Relaxed structures from a DFT study of these cases:
- bulk polar (Pca21) Hf0.5Zr0.5O2; ordered alloy, stress-free
- bulk rutile IrO2; stress-free
- a shorted capacitor of polar (Pca21) Hf0.5Zr0.5O2 (001) between O-ended IrO2(100) electrodes; 8 cation planes thick, ordered alloy, rutile IrO2 strained to fit the film, abrupt single-domain model

They can include metastable forms, forms that only their symmetry keeps from distorting, and reference structures, such as a clean host or a free molecule. Many lattices were held, and may come from another functional. Learned potentials proposed many of the starting structures, and made any amorphous part.

A periodic stack of film and electrode (24 Hf, 30 Ir, 156 O and 24 Zr atoms), relaxed in r2SCAN+rVV10 with its third lattice vector free:
234
Lattice="5.2453 0 0 0.0046 15.1053 0 1.9483 3.1403 32.5243" pbc="T T T"
Zr 2.486 2.471 0.005
O 1.054 1.164 0.92
O 1.737 9.028 0.908
O 4.115 11.229 0.946
O 4.157 3.62 0.973
O 1.445 6.339 0.971
O 4.331 13.852 1.031
O 3.65 1.177 1.156
O 4.027 6.135 1.173
O 4.411 8.619 1.201
O 1.752 13.317 1.223
O 1.462 3.714 1.379
Zr 2.879 4.899 2.391
Zr 2.952 9.841 2.427
Hf 5.319 12.549 2.38
Zr 2.746 14.844 2.368
Hf 5.287 2.314 2.457
Hf 0.247 7.285 2.465
O 1.806 11.363 3.098
O 1.736 1.232 3.351
O 4.484 10.94 3.438
O 4.379 0.829 3.499
O 4.524 5.89 3.535
O 1.851 6.256 3.462
O 3.694 3.444 3.615
O 3.774 13.467 3.593
O 3.824 8.451 3.709
O 1.207 8.72 3.656
O 1.117 13.765 3.7
O 1.001 3.541 3.845
Zr 2.469 2.305 4.94
Zr 2.5 12.349 4.894
Zr 2.549 7.357 5.04
Hf 5.139 9.711 4.975
Hf 5.105 14.791 5.017
Hf 5.137 4.692 5.081
O 3.393 10.74 5.81
O 0.803 11.316 5.798
O 3.378 0.681 5.868
O 0.79 1.211 5.927
O 3.418 5.741 5.907
O 0.832 6.282 5.938
O 4.105 13.376 6.216
O 1.489 13.671 6.24
O 4.101 3.313 6.252
O 1.477 3.633 6.316
O 4.135 8.378 6.289
O 1.481 8.695 6.281
Zr 2.82 9.736 7.539
Hf 5.435 12.385 7.489
Zr 2.769 14.758 7.514
Hf 5.416 2.32 7.552
Zr 2.785 4.694 7.556
Hf 5.452 7.361 7.568
O 1.907 11.367 8.334
O 1.878 1.271 8.394
O 4.552 5.739 8.378
O 1.904 6.34 8.426
O 4.542 10.773 8.379
O 4.498 15.808 8.399
O 3.835 3.345 8.796
O 1.2 3.663 8.839
O 3.826 13.407 8.808
O 1.175 13.724 8.801
O 3.854 8.387 8.854
O 1.214 8.726 8.86
Zr 2.501 2.302 10.07
Hf 5.132 4.703 10.065
Zr 2.492 7.398 10.112
Hf 5.103 9.721 10.104
Zr 2.495 12.365 10.062
Hf 5.096 14.73 10.054
O 3.407 5.725 10.843
O 0.737 1.247 10.892
O 3.388 10.736 10.931
O 0.75 11.359 10.894
O 0.801 6.295 11
O 3.419 15.791 10.967
O 4.092 3.348 11.281
O 1.451 13.72 11.344
O 1.432 3.636 11.357
O 4.102 8.371 11.429
O 1.459 8.736 11.428
O 4.086 13.401 11.394
Zr 2.752 4.753 12.52
Hf 5.366 2.299 12.564
Hf 5.43 12.368 12.62
Zr 2.759 14.709 12.611
Hf 5.492 7.431 12.681
Zr 2.859 9.725 12.718
O 1.829 16.375 13.322
O 4.508 5.794 13.435
O 1.934 11.414 13.429
O 1.91 6.339 13.499
O 4.602 10.744 13.507
O 3.807 3.405 13.712
O 4.358 15.947 13.705
O 1.199 3.608 13.88
O 1.147 13.77 13.893
O 3.935 8.34 14.006
O 1.293 8.759 14
O 3.818 13.412 13.966
Zr 2.585 2.244 14.986
Hf 5.124 4.694 15.005
Zr 2.446 12.359 15.219
Hf 4.996 14.664 15.239
Zr 2.517 7.362 15.28
Hf 5.081 9.643 15.325
O 3.397 10.724 15.886
O 1.061 5.991 16.017
O 1.142 16.085 15.959
O 4.002 3.426 16.127
O 3.714 5.897 16.258
O 1.387 3.429 16.413
O 6.178 11.091 16.35
O 1.146 13.587 16.369
O 3.742 16.056 16.364
O 1.279 8.482 16.503
O 3.909 8.42 16.601
O 3.836 13.466 16.562
Hf 5.204 2.281 17.431
Zr 2.329 14.949 17.527
Zr 2.628 4.583 17.626
Hf 5.234 7.008 17.58
Zr 2.507 9.854 17.737
Hf 5.431 12.422 17.881
O 5.77 15.743 18.417
O 1.69 6.104 18.512
O 3.882 11.094 18.451
O 3.723 3.173 18.567
O 1.9 13.318 18.678
O 4.262 5.709 18.903
O 5.273 8.41 18.867
O 6.278 3.275 19.014
O 6.341 10.876 19.121
O 2.69 8.488 19.255
O 2.901 15.828 19.295
O 4.554 13.396 19.435
Ir 4.668 4.055 20.11
Ir 2.838 6.639 20.116
Ir 1.227 16.608 20.157
Ir 6.334 9.123 20.279
Ir 4.64 11.572 20.31
Ir 2.896 14.055 20.285
O 3.042 4.837 20.935
O 4.86 2.303 21
O 1.311 7.377 21.118
O 1.299 14.849 21.097
O 4.743 9.81 21.162
O 3.022 12.292 21.165
O 2.22 2.314 21.637
O 5.69 4.86 21.6
O 3.898 7.314 21.668
O 3.932 14.853 21.742
O 2.14 9.837 21.778
O 5.624 12.297 21.848
Ir 2.076 4.111 22.458
Ir 5.514 6.593 22.546
Ir 3.847 16.676 22.506
Ir 3.731 9.064 22.629
Ir 5.539 14.124 22.613
Ir 2.016 11.584 22.672
O 3.711 3.391 23.299
O 5.493 15.955 23.347
O 1.9 5.852 23.399
O 5.354 8.339 23.474
O 3.612 10.828 23.534
O 1.905 13.388 23.502
O 6.356 3.371 23.968
O 4.517 5.91 24.072
O 2.718 8.33 24.13
O 4.529 13.4 24.141
O 2.898 15.914 24.063
O 6.235 10.855 24.169
Ir 4.713 4.106 24.823
Ir 6.514 16.685 24.847
Ir 2.872 6.547 24.967
Ir 6.348 9.061 25.008
Ir 4.618 11.609 25.015
Ir 2.91 14.155 25
O 4.752 17.334 25.423
O 3.078 4.752 25.814
O 6.512 14.922 25.848
O 6.495 7.27 25.86
O 4.731 9.808 25.884
O 2.993 12.364 25.87
O 5.723 4.791 26.386
O 3.866 7.262 26.498
O 2.112 9.803 26.506
O 5.633 12.391 26.479
O 3.863 14.909 26.544
O 2.225 17.381 26.458
O 4.956 17.504 26.817
Ir 2.029 4.017 27.375
Ir 5.479 6.501 27.359
Ir 3.708 9.033 27.381
Ir 1.964 11.59 27.357
Ir 5.445 14.147 27.411
Ir 3.574 16.537 27.628
O 5.325 8.275 28.227
O 3.568 10.827 28.209
O 1.809 13.344 28.222
O 1.836 5.776 28.255
O 3.41 3.173 28.547
O 5.086 15.756 28.578
O 4.418 5.726 28.824
O 6.183 10.837 28.832
O 2.421 15.645 28.847
O 6.198 3.227 28.878
O 2.686 8.308 28.883
O 4.402 13.349 28.875
Ir 6.309 9.076 29.729
Ir 4.589 11.577 29.697
Ir 4.655 4.017 29.795
Ir 2.854 6.542 29.762
Ir 2.741 13.995 29.812
Ir 6.354 16.572 29.858
O 4.613 9.773 30.592
O 2.945 12.172 30.623
O 6.509 7.351 30.723
O 6.319 14.768 30.795
O 3.132 4.803 30.887
O 2.494 17.119 31.129
O 5.09 17.558 31.146
O 5.812 4.873 31.172
O 5.595 12.23 31.328
O 3.736 7.269 31.42
O 6.961 9.796 31.453
O 3.466 14.436 31.751
Hf 6.924 3.468 32.162
Zr 4.892 15.74 32.244
Hf 2.001 12.997 32.28
Hf 2.155 8.078 32.504
Zr 4.966 10.613 32.47
